Relaxed surfaces of Nb6GaC4 (Cmcm)

Miller indices refer to the conventional cell with roughly a = 3.3 Å, b = 10.7 Å, c = 16.7 Å. A slab's termination, or an adsorbate's site, needn't be the most stable one. Unless it was free, the lattice is the bulk crystal's, which may come from another functional.

A (001) slab with GaNb beyond the crystal's formula (8 C, 3 Ga and 13 Nb atoms), relaxed in r2SCAN:
24
Lattice="3.2432 0 0 1.6216 5.3038 0 0 0 31.3812" pbc="T T F"
Ga 1.622 3.746 7.055
Nb 3.243 1.713 7.642
Nb 3.243 4.807 8.982
C 3.243 0.905 9.517
Nb 1.622 2.341 10.256
C 3.243 3.807 10.88
Nb 1.622 5.256 11.507
C 1.622 1.425 12.199
Nb 3.243 2.927 12.868
C 1.622 4.317 13.574
Nb 1.622 0.37 14.031
Ga 3.243 1.715 15.691
Nb 1.622 3.761 15.691
Nb 1.622 0.37 17.35
C 1.622 4.317 17.807
Nb 3.243 2.927 18.513
C 1.622 1.425 19.183
Nb 1.622 5.256 19.875
C 3.243 3.807 20.501
Nb 1.622 2.341 21.126
C 3.243 0.905 21.864
Nb 3.243 4.807 22.399
Nb 3.243 1.713 23.74
Ga 1.622 3.746 24.326

A (001) slab with C2Ga3Nb4 beyond the crystal's formula (22 C, 8 Ga and 34 Nb atoms), relaxed in r2SCAN:
64
Lattice="3.2432 0 0 0 10.6075 0 0 0 39.6819" pbc="T T F"
Ga 0.051 2.162 7.502
Ga 0.051 9.192 8.495
Nb 1.672 0.65 8.95
Nb 0.051 5.737 9.108
C 1.672 4.428 9.454
Nb 0.051 3.038 10.28
Nb 1.672 8.112 10.337
C 1.672 1.495 10.849
C 0.051 6.749 10.945
Nb 0.051 0.003 11.483
Nb 1.672 5.304 11.589
C 0.051 3.833 12.24
C 1.672 9.131 12.167
Nb 1.672 2.342 12.868
Nb 0.051 7.663 12.935
C 0.051 0.928 13.502
C 1.672 6.233 13.615
Nb 1.672 10.189 14.005
Nb 0.051 4.874 14.09
Nb 0.051 1.468 15.666
Ga 1.672 3.504 15.711
Nb 1.672 6.836 15.709
Ga 0.051 8.87 15.668
Nb 0.051 4.893 17.342
Nb 1.672 10.191 17.337
C 0.051 0.942 17.794
C 1.672 6.247 17.807
Nb 1.672 2.342 18.507
Nb 0.051 7.652 18.523
C 0.051 3.833 19.187
C 1.672 9.14 19.193
Nb 0.051 0 19.841
Nb 1.672 5.304 19.841
C 1.672 1.468 20.489
C 0.051 6.774 20.495
Nb 0.051 2.955 21.159
Nb 1.672 8.266 21.175
C 1.672 4.36 21.875
C 0.051 9.666 21.888
Nb 1.672 0.416 22.345
Nb 0.051 5.714 22.34
Ga 0.051 1.737 24.014
Nb 1.672 3.771 23.973
Ga 1.672 7.103 23.971
Nb 0.051 9.139 24.016
Nb 0.051 5.733 25.591
Nb 1.672 0.419 25.677
C 1.672 4.374 26.067
C 0.051 9.679 26.18
Nb 0.051 2.945 26.747
Nb 1.672 8.266 26.814
C 0.051 6.774 27.442
C 1.672 1.476 27.514
Nb 1.672 5.304 28.093
Nb 0.051 10.604 28.199
C 0.051 3.859 28.737
C 1.672 9.112 28.833
Nb 1.672 2.495 29.344
Nb 0.051 7.57 29.402
C 1.672 6.18 30.227
Nb 0.051 4.871 30.574
Nb 1.672 9.958 30.731
Ga 0.051 1.416 31.186
Ga 0.051 8.445 32.179

A (001) slab with C2GaNb2 beyond the crystal's formula (22 C, 6 Ga and 32 Nb atoms), relaxed in r2SCAN:
60
Lattice="3.2432 0 0 0 10.6075 0 0 0 39.6819" pbc="T T F"
Ga 0 8.563 7.655
Nb 1.622 10.254 9.037
C 0 0.966 9.519
Nb 1.622 2.327 10.402
Nb 0 7.789 10.359
C 0 3.789 10.883
C 1.622 9.116 10.892
Nb 1.622 5.186 11.511
Nb 0 10.543 11.588
C 1.622 1.443 12.243
C 0 6.721 12.155
Nb 1.622 8.21 12.918
Nb 0 2.902 12.991
C 1.622 4.37 13.501
C 0 9.636 13.608
Nb 0 5.726 14.027
Nb 1.622 0.406 14.102
Ga 0 1.796 15.709
Nb 1.622 3.837 15.664
Ga 1.622 7.04 15.682
Nb 0 9.064 15.701
Nb 1.622 0.409 17.34
Nb 0 5.717 17.345
C 1.622 4.362 17.796
C 0 9.665 17.801
Nb 0 2.961 18.506
Nb 1.622 8.261 18.519
C 1.622 1.468 19.185
C 0 6.773 19.195
Nb 0 0 19.841
Nb 1.622 5.304 19.841
C 0 3.834 20.487
C 1.622 9.139 20.497
Nb 1.622 2.347 21.163
Nb 0 7.647 21.176
C 0 0.943 21.88
C 1.622 6.246 21.886
Nb 0 4.891 22.337
Nb 1.622 10.198 22.342
Nb 0 1.543 23.981
Ga 1.622 3.568 24
Nb 1.622 6.77 24.018
Ga 0 8.811 23.973
Nb 1.622 10.202 25.58
Nb 0 4.881 25.655
C 0 0.972 26.074
C 1.622 6.238 26.181
Nb 0 7.706 26.691
Nb 1.622 2.398 26.764
C 1.622 9.164 27.439
C 0 3.887 27.527
Nb 0 0.065 28.094
Nb 1.622 5.422 28.17
C 1.622 1.492 28.79
C 0 6.819 28.798
Nb 0 2.819 29.322
Nb 1.622 8.281 29.28
C 0 9.642 30.163
Nb 1.622 0.354 30.645
Ga 0 2.044 32.027

A (001) slab with C2GaNb4 beyond the crystal's formula (22 C, 6 Ga and 34 Nb atoms), relaxed in r2SCAN:
62
Lattice="3.2432 0 0 0 10.6075 0 0 0 39.6819" pbc="T T F"
Ga 1.569 3.932 8.443
Nb 3.191 5.952 9.014
Nb 1.569 0.444 9.118
C 3.191 9.699 9.422
Nb 3.191 2.84 10.327
Nb 1.569 8.346 10.272
C 1.569 1.48 10.94
C 3.191 6.8 10.861
Nb 1.569 5.309 11.507
Nb 3.191 0.025 11.57
C 3.191 3.832 12.179
C 1.569 9.143 12.219
Nb 1.569 2.367 12.919
Nb 3.191 7.656 12.874
C 1.569 6.249 13.521
C 3.191 0.944 13.607
Nb 3.191 4.9 14.014
Nb 1.569 10.19 14.068
Nb 3.191 1.525 15.707
Ga 1.569 3.565 15.67
Nb 1.569 6.788 15.668
Ga 3.191 8.826 15.696
Nb 3.191 4.893 17.338
Nb 1.569 10.195 17.341
C 3.191 0.941 17.807
C 1.569 6.246 17.796
Nb 1.569 2.346 18.519
Nb 3.191 7.646 18.51
C 3.191 3.835 19.192
C 1.569 9.138 19.188
Nb 3.191 0 19.841
Nb 1.569 5.304 19.841
C 1.569 1.47 20.494
C 3.191 6.772 20.49
Nb 3.191 2.962 21.172
Nb 1.569 8.261 21.163
C 1.569 4.361 21.886
C 3.191 9.667 21.875
Nb 1.569 0.413 22.341
Nb 3.191 5.715 22.344
Ga 3.191 1.782 23.986
Nb 1.569 3.82 24.014
Ga 1.569 7.043 24.012
Nb 3.191 9.082 23.975
Nb 1.569 0.417 25.614
Nb 3.191 5.708 25.668
C 3.191 9.664 26.075
C 1.569 4.359 26.161
Nb 3.191 2.951 26.808
Nb 1.569 8.241 26.763
C 1.569 1.465 27.463
C 3.191 6.775 27.503
Nb 3.191 10.582 28.112
Nb 1.569 5.298 28.175
C 1.569 9.128 28.742
C 3.191 3.807 28.821
Nb 1.569 2.261 29.41
Nb 3.191 7.767 29.354
C 3.191 0.909 30.259
Nb 1.569 10.164 30.563
Nb 3.191 4.655 30.668
Ga 1.569 6.675 31.239

A (001) slab with Ga2 beyond the crystal's formula (16 C, 6 Ga and 24 Nb atoms), relaxed in r2SCAN:
46
Lattice="3.2432 0 0 0 10.6075 0 0 0 31.3812" pbc="T T F"
Ga 1.622 3.597 7.268
Ga 0 8.699 7.406
Nb 0 1.588 7.618
Nb 0 4.95 9.015
Nb 1.622 10.139 8.987
C 0 0.938 9.547
C 1.622 6.267 9.494
Nb 1.622 2.37 10.231
Nb 0 7.629 10.278
C 0 3.878 10.836
C 1.622 9.128 10.884
Nb 0 10.606 11.525
Nb 1.622 5.299 11.564
C 1.622 1.465 12.192
C 0 6.766 12.21
Nb 0 2.957 12.858
Nb 1.622 8.26 12.879
C 1.622 4.363 13.594
C 0 9.652 13.575
Nb 1.622 0.399 14.041
Nb 0 5.724 14.05
Ga 0 1.76 15.669
Nb 1.622 3.791 15.697
Ga 1.622 7.064 15.712
Nb 0 9.094 15.684
Nb 1.622 0.42 17.332
Nb 0 5.703 17.341
C 1.622 4.348 17.806
C 0 9.667 17.787
Nb 0 2.956 18.502
Nb 1.622 8.261 18.523
C 1.622 1.462 19.172
C 0 6.768 19.19
Nb 0 10.602 19.817
Nb 1.622 5.302 19.856
C 0 3.824 20.498
C 1.622 9.182 20.546
Nb 1.622 2.326 21.104
Nb 0 7.674 21.15
C 1.622 6.242 21.834
C 0 0.963 21.887
Nb 0 4.836 22.394
Nb 1.622 10.254 22.367
Nb 1.622 6.892 23.763
Ga 1.622 3.395 23.975
Ga 0 8.901 24.113

A (001) slab with C2Nb3 beyond the crystal's formula (10 C, 2 Ga and 15 Nb atoms), relaxed in r2SCAN:
27
Lattice="3.2432 0 0 1.6216 5.3038 0 0 0 34.036" pbc="T T F"
Nb 3.243 2.877 7.624
C 1.622 1.557 8.031
Nb 3.243 0.125 8.748
C 3.243 3.902 9.379
Nb 1.622 2.46 10.154
C 3.243 0.974 10.712
Nb 3.243 4.904 11.251
Nb 3.243 1.501 12.855
Ga 1.622 3.54 12.866
Nb 3.243 4.889 14.517
C 3.243 0.94 14.972
Nb 1.621 2.344 15.688
C 3.243 3.832 16.371
Nb 0 0 17.018
C 1.622 1.472 17.665
Nb 3.244 2.96 18.348
C 1.622 4.363 19.063
Nb 1.622 0.415 19.519
Ga 3.243 1.764 21.17
Nb 1.622 3.803 21.181
Nb 1.622 0.4 22.785
C 1.621 4.33 23.324
Nb 3.243 2.844 23.882
C 1.621 1.402 24.657
Nb 1.621 5.179 25.288
C 3.243 3.747 26.005
Nb 1.621 2.427 26.412

A (001) slab with Ga3Nb6 beyond the crystal's formula (20 C, 8 Ga and 36 Nb atoms), relaxed in r2SCAN:
64
Lattice="5.5461 0 0 -1.8965 6.2029 0 0 0 39.6819" pbc="T T F"
Ga 1.862 0.504 7.469
Ga 3.134 2.664 8.167
Nb 2.429 5.829 8.363
Nb 0.151 1.908 8.949
Nb -0.779 4.681 8.97
Nb 2.747 0.821 10.328
Nb 1.773 3.953 10.322
C 0.931 1.962 10.92
C -0.011 5.105 10.935
Nb 0.007 0.006 11.501
Nb -0.942 3.101 11.587
C 3.674 1.119 12.202
C 2.723 4.235 12.204
Nb 1.794 2.238 12.894
Nb 0.847 5.349 12.914
C 0.88 0.272 13.545
C -0.063 3.368 13.555
Nb 4.665 1.42 14.064
Nb 3.714 4.532 14.063
Nb 1.431 0.437 15.678
Ga 2.903 2.584 15.7
Nb 0.481 3.537 15.672
Ga 1.952 5.683 15.699
Nb 4.681 1.43 17.343
Nb 3.732 4.534 17.342
C 0.903 0.277 17.796
C -0.048 3.376 17.797
Nb 1.767 2.239 18.515
Nb 0.817 5.336 18.512
C 3.665 1.121 19.19
C 2.717 4.221 19.19
Nb -0.947 3.103 19.842
Nb 3.648 6.202 19.84
C 0.933 1.981 20.492
C -0.016 5.083 20.492
Nb 2.831 0.863 21.167
Nb 1.884 3.969 21.17
C 3.695 2.825 21.886
C 2.75 5.928 21.885
Nb -0.084 1.672 22.338
Nb -1.031 4.771 22.34
Ga 1.695 0.518 23.982
Nb 3.167 2.665 24.004
Ga 0.749 3.621 23.983
Nb 2.22 5.767 24.01
Nb -0.067 1.681 25.618
Nb -1.013 4.773 25.619
C 3.718 2.829 26.137
C 2.764 5.936 26.127
Nb 2.804 0.864 26.788
Nb 1.855 3.955 26.768
C 0.924 1.982 27.48
C -0.022 5.069 27.478
Nb 5.54 0.001 28.095
Nb 4.591 3.095 28.181
C 2.713 4.2 28.747
C 3.667 1.139 28.762
Nb 1.851 2.28 29.354
Nb 0.928 5.352 29.36
Nb 4.447 1.194 30.732
Nb 3.48 4.623 30.712
Nb 0.273 3.475 31.319
Ga 1.464 0.437 31.514
Ga 2.735 2.597 32.213

A (001) slab with C2Ga3Nb8 beyond the crystal's formula (22 C, 8 Ga and 38 Nb atoms), relaxed in r2SCAN:
68
Lattice="5.5461 0 0 -1.8965 6.2029 0 0 0 39.6819" pbc="T T F"
Ga 1.752 0.64 7.258
Ga 0.819 3.549 7.306
Nb 2.256 5.775 7.606
Nb 3.275 2.708 8.08
Nb -0.889 4.865 8.938
Nb 0.044 1.653 9.022
C 2.787 5.923 9.555
Nb 2.77 0.809 10.259
Nb 1.806 3.99 10.265
C 0.934 1.988 10.921
C 0.001 5.083 10.9
Nb 3.65 6.198 11.509
Nb -0.931 3.098 11.554
C 3.673 1.13 12.19
C 2.735 4.216 12.191
Nb 1.795 2.242 12.863
Nb 0.844 5.348 12.897
C -0.047 3.372 13.543
C 0.914 0.283 13.585
Nb 4.685 1.431 14.049
Nb 3.739 4.537 14.039
Nb 1.451 0.443 15.701
Ga 2.914 2.594 15.686
Nb 0.477 3.537 15.678
Ga 1.969 5.681 15.684
Nb 4.674 1.427 17.34
Nb 3.731 4.534 17.345
C 0.901 0.278 17.803
C -0.047 3.375 17.796
Nb 1.765 2.24 18.512
Nb 0.819 5.334 18.513
C 3.666 1.121 19.192
C 2.718 4.222 19.188
Nb 0 0.002 19.844
Nb -0.948 3.1 19.837
C 0.932 1.981 20.49
C -0.016 5.082 20.494
Nb 2.832 0.862 21.169
Nb 1.883 3.97 21.169
C 3.697 2.824 21.879
C 2.748 5.93 21.886
Nb -0.076 1.675 22.341
Nb -1.03 4.77 22.337
Ga 1.684 0.507 23.996
Nb 3.147 2.659 23.981
Ga 0.733 3.624 23.998
Nb 2.224 5.767 24.004
Nb -0.087 1.671 25.633
Nb -1.037 4.767 25.643
C 3.684 2.818 26.097
C 2.749 5.932 26.138
Nb 2.803 0.86 26.819
Nb 1.857 3.956 26.785
C 0.925 1.971 27.492
C -0.034 5.088 27.491
Nb 5.529 0.003 28.128
Nb -0.949 3.106 28.173
C 3.664 1.114 28.761
C 2.7 4.222 28.782
Nb 1.828 2.293 29.423
Nb 0.896 5.315 29.417
C -0.086 3.381 30.126
Nb 4.553 1.449 30.66
Nb 3.59 4.439 30.744
Nb 1.323 0.393 31.602
Nb 0.446 3.53 32.075
Ga 2.846 2.461 32.424
Ga 1.882 5.756 32.376

A (001) slab with C2Ga3Nb6 beyond the crystal's formula (22 C, 8 Ga and 36 Nb atoms), relaxed in r2SCAN:
66
Lattice="3.2432 0 0 0 10.6075 0 0 0 39.6819" pbc="T T F"
Ga 1.622 7.016 7.135
Ga 0 2.018 7.526
Nb 1.622 4.01 8.237
Nb 0 6.039 8.899
Nb 1.622 0.393 9.069
C 0 9.648 9.492
Nb 0 2.807 10.324
Nb 1.622 8.296 10.301
C 1.622 1.414 10.928
C 0 6.795 10.908
Nb 1.622 5.315 11.486
Nb 0 10.596 11.592
C 0 3.843 12.155
C 1.622 9.126 12.24
Nb 1.622 2.356 12.907
Nb 0 7.635 12.897
C 1.622 6.219 13.523
C 0 0.931 13.616
Nb 0 4.869 14.015
Nb 1.622 10.18 14.084
Nb 0 1.527 15.706
Ga 1.622 3.557 15.681
Nb 1.622 6.771 15.663
Ga 0 8.81 15.713
Nb 0 4.892 17.338
Nb 1.622 10.199 17.339
C 0 0.946 17.805
C 1.622 6.246 17.795
Nb 1.622 2.346 18.522
Nb 0 7.645 18.508
C 0 3.836 19.191
C 1.622 9.136 19.184
Nb 0 0 19.841
Nb 1.622 5.304 19.841
C 1.622 1.471 20.498
C 0 6.772 20.491
Nb 0 2.963 21.174
Nb 1.622 8.261 21.16
C 1.622 4.362 21.887
C 0 9.662 21.876
Nb 1.622 0.409 22.342
Nb 0 5.715 22.344
Ga 0 1.798 23.969
Nb 1.622 3.836 24.019
Ga 1.622 7.05 24.001
Nb 0 9.081 23.976
Nb 1.622 0.428 25.598
Nb 0 5.739 25.667
C 0 9.677 26.065
C 1.622 4.388 26.158
Nb 0 2.972 26.785
Nb 1.622 8.252 26.774
C 1.622 1.481 27.442
C 0 6.765 27.527
Nb 0 0.012 28.09
Nb 1.622 5.293 28.196
C 0 3.813 28.774
C 1.622 9.194 28.754
Nb 1.622 2.311 29.381
Nb 0 7.8 29.358
C 0 0.959 30.19
Nb 1.622 10.214 30.613
Nb 0 4.568 30.783
Nb 1.622 6.598 31.444
Ga 0 8.59 32.156
Ga 1.622 3.592 32.547

A (001) slab with C6Nb8 beyond the crystal's formula (22 C, 4 Ga and 32 Nb atoms), relaxed in r2SCAN:
58
Lattice="3.2432 0 0 0 10.6075 0 0 0 36.3849" pbc="T T F"
Nb 0 5.693 7.461
C 1.622 4.4 7.86
Nb 1.622 8.125 8.708
Nb 0 2.985 8.759
C 1.622 1.532 9.212
C 0 6.812 9.266
Nb 0 0.137 9.837
Nb 1.622 5.374 9.947
C 1.622 9.179 10.484
C 0 3.867 10.605
Nb 1.622 2.406 11.334
Nb 0 7.699 11.282
C 0 0.937 11.839
C 1.622 6.282 11.972
Nb 1.622 10.184 12.362
Nb 0 4.895 12.467
Nb 0 1.459 14.009
Ga 0 8.88 14.023
Ga 1.622 3.497 14.063
Nb 1.622 6.854 14.055
Nb 0 4.895 15.691
Nb 1.622 10.197 15.69
C 0 0.94 16.147
C 1.622 6.245 16.155
Nb 1.622 2.342 16.853
Nb 0 7.653 16.875
C 0 3.836 17.536
C 1.622 9.139 17.546
Nb 0 0 18.192
Nb 1.622 5.304 18.192
C 1.622 1.469 18.839
C 0 6.772 18.849
Nb 0 2.955 19.51
Nb 1.622 8.265 19.532
C 1.622 4.362 20.23
C 0 9.667 20.238
Nb 1.622 0.41 20.695
Nb 0 5.712 20.694
Nb 1.622 3.754 22.33
Ga 1.622 7.111 22.322
Ga 0 1.728 22.362
Nb 0 9.148 22.376
Nb 0 5.712 23.918
Nb 1.622 0.423 24.023
C 1.622 4.325 24.413
C 0 9.67 24.546
Nb 0 2.908 25.103
Nb 1.622 8.202 25.051
C 0 6.741 25.78
C 1.622 1.429 25.901
Nb 1.622 5.234 26.438
Nb 0 10.47 26.548
C 0 3.796 27.119
C 1.622 9.075 27.173
Nb 0 7.622 27.626
Nb 1.622 2.483 27.677
C 1.622 6.207 28.525
Nb 0 4.915 28.924

A (001) slab with C4Ga2Nb5 beyond the crystal's formula (12 C, 4 Ga and 17 Nb atoms), relaxed in r2SCAN:
33
Lattice="3.2432 0 0 1.6216 5.3038 0 0 0 39.6819" pbc="T T F"
Ga 3.243 1.97 7.547
Nb 1.621 0.361 9.018
C 1.621 4.339 9.487
Nb 3.243 2.983 10.258
C 1.621 1.438 10.844
Nb 1.621 5.303 11.563
C 3.243 3.841 12.202
Nb 1.621 2.342 12.865
C 3.243 0.942 13.582
Nb 3.243 4.893 14.048
Nb 3.243 1.505 15.693
Ga 1.621 3.54 15.689
Nb 3.243 4.889 17.339
C 3.243 0.945 17.799
Nb 1.621 2.348 18.516
C 3.243 3.833 19.19
Nb 0 0 19.841
C 1.621 1.471 20.492
Nb 3.243 2.956 21.166
C 1.622 4.359 21.882
Nb 1.621 0.415 22.343
Ga 3.243 1.764 23.993
Nb 1.622 3.799 23.989
Nb 1.622 0.411 25.634
C 1.622 4.362 26.1
Nb 3.244 2.962 26.817
C 1.622 1.462 27.48
Nb 0.001 0.001 28.119
C 3.244 3.865 28.837
Nb 1.622 2.321 29.424
C 3.244 0.964 30.195
Nb 3.244 4.943 30.664
Ga 1.622 3.334 32.135

A (130) slab (32 C, 8 Ga and 48 Nb atoms), relaxed in RPBE:
88
Lattice="7.2417 0 0 0 16.7399 0 0 0 24.4121" pbc="T T F"
Ga 1.189 12.555 7.121
Nb 6.356 10.87 7.8
Nb 3.816 12.555 7.844
Nb 6.356 14.24 7.8
C 4.283 10.402 7.927
C 4.283 14.708 7.927
C 7.201 9.041 8.369
Nb 2.164 9.723 8.4
Nb 2.164 15.387 8.4
C 7.201 16.069 8.369
C 2.815 0.659 8.805
C 2.815 7.711 8.805
Nb 5.033 8.42 8.797
Nb 5.033 16.69 8.797
C 5.74 2.094 9.141
C 5.74 6.276 9.141
Nb 0.601 1.23 9.17
Nb 0.601 7.14 9.17
Ga 1.558 4.185 9.259
Nb 3.664 2.499 9.492
Nb 3.664 5.871 9.492
Nb 6.196 4.185 9.578
Ga 6.318 12.555 9.823
Nb 1.698 12.555 9.928
Nb 4.235 10.893 10.161
Nb 4.235 14.217 10.161
C 2.116 10.428 10.433
C 2.116 14.682 10.433
Nb 7.204 9.785 10.651
Nb 7.204 15.325 10.651
C 5.032 9.007 10.843
C 5.032 16.102 10.843
Nb 2.827 8.385 11.087
Nb 2.827 16.725 11.087
C 0.636 0.65 11.182
C 0.636 7.72 11.182
Nb 5.688 1.351 11.44
Nb 5.688 7.019 11.44
C 3.543 2.071 11.598
C 3.543 6.299 11.598
Nb 1.45 2.597 11.882
Nb 1.45 5.773 11.882
Nb 3.994 4.185 11.986
Ga 6.579 4.185 12.145
Ga 4.143 12.555 12.267
Nb 6.728 12.555 12.426
Nb 2.03 10.967 12.531
Nb 2.03 14.143 12.531
C 7.179 10.441 12.814
C 7.179 14.669 12.814
Nb 5.034 9.721 12.972
Nb 5.034 15.389 12.972
C 2.845 9.02 13.23
C 2.845 16.09 13.23
Nb 0.653 0.015 13.325
Nb 0.653 8.355 13.325
C 5.69 0.638 13.569
C 5.69 7.732 13.569
Nb 3.518 1.415 13.761
Nb 3.518 6.955 13.761
C 1.364 2.058 13.979
C 1.364 6.312 13.979
Nb 6.487 2.523 14.251
Nb 6.487 5.847 14.251
Nb 1.783 4.185 14.484
Ga 4.404 4.185 14.589
Nb 4.526 12.555 14.834
Nb 7.058 10.869 14.92
Nb 7.058 14.241 14.92
Nb 2.879 9.6 15.242
Ga 1.923 12.555 15.153
Nb 2.879 15.51 15.242
C 4.982 10.464 15.271
C 4.982 14.646 15.271
Nb 5.689 0.05 15.616
Nb 5.689 8.32 15.616
C 0.665 9.029 15.607
C 0.665 16.081 15.607
C 3.521 0.671 16.043
Nb 1.316 1.353 16.012
Nb 1.316 7.017 16.012
C 3.521 7.699 16.043
C 6.439 2.032 16.486
C 6.439 6.338 16.486
Nb 4.366 2.5 16.613
Nb 6.907 4.185 16.568
Nb 4.366 5.87 16.613
Ga 2.292 4.185 17.291

A (130) slab with N added as an adsorbate (32 C, 8 Ga, 1 N and 48 Nb atoms), relaxed in RPBE with the first 58 atoms held:
89
Lattice="7.2417 0 0 0 16.7399 0 0 0 24.4121" pbc="T T F"
Ga 1.189 12.555 5.871
Nb 6.356 10.87 6.55
Nb 6.356 14.24 6.55
Nb 3.816 12.555 6.594
C 4.283 10.402 6.677
C 4.283 14.708 6.677
C 7.201 9.041 7.119
Nb 2.164 9.723 7.15
Nb 2.164 15.387 7.15
C 7.201 16.069 7.119
Nb 5.033 8.42 7.547
Nb 5.033 16.69 7.547
C 2.815 0.659 7.555
C 2.815 7.711 7.555
Nb 0.601 1.23 7.92
C 5.74 2.094 7.891
C 5.74 6.276 7.891
Nb 0.601 7.14 7.92
Ga 1.558 4.185 8.009
Nb 3.664 2.499 8.242
Nb 3.664 5.871 8.242
Nb 6.196 4.185 8.328
Ga 6.318 12.555 8.573
Nb 1.698 12.555 8.678
Nb 4.235 10.893 8.911
Nb 4.235 14.217 8.911
C 2.116 10.428 9.183
C 2.116 14.682 9.183
Nb 7.204 9.785 9.401
Nb 7.204 15.325 9.401
C 5.032 9.007 9.593
C 5.032 16.102 9.593
Nb 2.827 8.385 9.837
Nb 2.827 16.725 9.837
C 0.636 0.65 9.932
C 0.636 7.72 9.932
Nb 5.688 1.351 10.19
Nb 5.688 7.019 10.19
C 3.543 2.071 10.348
C 3.543 6.299 10.348
Nb 1.45 2.597 10.632
Nb 1.45 5.773 10.632
Nb 3.994 4.185 10.736
Ga 6.579 4.185 10.895
Ga 4.143 12.555 11.017
Nb 6.728 12.555 11.176
Nb 2.03 10.967 11.281
Nb 2.03 14.143 11.281
C 7.179 10.441 11.564
C 7.179 14.669 11.564
Nb 5.034 9.721 11.722
Nb 5.034 15.389 11.722
C 2.845 9.02 11.98
C 2.845 16.09 11.98
Nb 0.653 0.015 12.075
Nb 0.653 8.355 12.075
C 5.69 0.638 12.319
C 5.69 7.732 12.319
Nb 3.514 1.408 12.498
Nb 3.514 6.962 12.498
C 1.351 2.064 12.737
C 1.351 6.306 12.737
Nb 6.474 2.557 13.015
Nb 6.474 5.813 13.015
Nb 1.772 4.185 13.22
Ga 4.362 4.185 13.292
Nb 4.524 12.555 13.581
Nb 7.058 10.862 13.669
Nb 7.058 14.247 13.669
Ga 1.914 12.555 13.909
Nb 2.872 9.614 13.991
C 4.983 10.471 14.024
C 4.983 14.639 14.024
Nb 2.872 15.496 13.991
C 0.665 9.021 14.347
C 0.665 16.088 14.347
Nb 5.667 0.044 14.358
Nb 5.667 8.326 14.358
C 3.51 0.626 14.794
Nb 1.333 1.375 14.77
Nb 1.333 6.995 14.77
C 3.51 7.744 14.794
C 6.45 2.021 15.159
C 6.45 6.349 15.159
Nb 4.379 2.529 15.36
Nb 4.379 5.841 15.36
Nb 6.748 4.185 15.613
Ga 2.091 4.185 15.99
N 4.818 4.185 16.468

A (130) slab with N added as an adsorbate (32 C, 8 Ga, 1 N and 48 Nb atoms), relaxed in RPBE with the first 58 atoms held:
89
Lattice="7.2417 0 0 0 16.7399 0 0 0 24.4121" pbc="T T F"
Ga 1.189 12.555 5.871
Nb 6.356 10.87 6.55
Nb 6.356 14.24 6.55
Nb 3.816 12.555 6.594
C 4.283 10.402 6.677
C 4.283 14.708 6.677
C 7.201 9.041 7.119
Nb 2.164 9.723 7.15
Nb 2.164 15.387 7.15
C 7.201 16.069 7.119
Nb 5.033 8.42 7.547
Nb 5.033 16.69 7.547
C 2.815 0.659 7.555
C 2.815 7.711 7.555
Nb 0.601 1.23 7.92
C 5.74 2.094 7.891
C 5.74 6.276 7.891
Nb 0.601 7.14 7.92
Ga 1.558 4.185 8.009
Nb 3.664 2.499 8.242
Nb 3.664 5.871 8.242
Nb 6.196 4.185 8.328
Ga 6.318 12.555 8.573
Nb 1.698 12.555 8.678
Nb 4.235 10.893 8.911
Nb 4.235 14.217 8.911
C 2.116 10.428 9.183
C 2.116 14.682 9.183
Nb 7.204 9.785 9.401
Nb 7.204 15.325 9.401
C 5.032 9.007 9.593
C 5.032 16.102 9.593
Nb 2.827 8.385 9.837
Nb 2.827 16.725 9.837
C 0.636 0.65 9.932
C 0.636 7.72 9.932
Nb 5.688 1.351 10.19
Nb 5.688 7.019 10.19
C 3.543 2.071 10.348
C 3.543 6.299 10.348
Nb 1.45 2.597 10.632
Nb 1.45 5.773 10.632
Nb 3.994 4.185 10.736
Ga 6.579 4.185 10.895
Ga 4.143 12.555 11.017
Nb 6.728 12.555 11.176
Nb 2.03 10.967 11.281
Nb 2.03 14.143 11.281
C 7.179 10.441 11.564
C 7.179 14.669 11.564
Nb 5.034 9.721 11.722
Nb 5.034 15.389 11.722
C 2.845 9.02 11.98
C 2.845 16.09 11.98
Nb 0.653 0.015 12.075
Nb 0.653 8.355 12.075
C 5.69 0.638 12.319
C 5.69 7.732 12.319
Nb 3.517 1.411 12.507
Nb 3.517 6.959 12.507
C 1.37 2.059 12.729
C 1.37 6.31 12.729
Nb 6.498 2.532 13.001
Nb 6.498 5.838 13.001
Nb 1.783 4.185 13.243
Ga 4.396 4.185 13.319
Nb 4.527 12.555 13.584
Nb 7.056 10.866 13.672
Nb 7.056 14.244 13.672
Ga 1.92 12.555 13.897
Nb 2.882 9.6 13.994
C 4.981 10.464 14.022
C 4.981 14.646 14.022
Nb 2.882 15.509 13.994
Nb 5.672 0.056 14.367
Nb 5.672 8.314 14.367
C 0.663 9.024 14.359
C 0.662 16.086 14.359
C 3.525 0.655 14.787
Nb 1.331 1.351 14.758
Nb 1.331 7.019 14.758
C 3.525 7.715 14.787
C 6.438 2.037 15.189
C 6.437 6.333 15.189
Nb 4.375 2.57 15.39
Nb 6.939 4.185 15.397
Nb 4.374 5.8 15.39
Ga 2.115 4.185 16.24
N 4.127 4.185 16.574
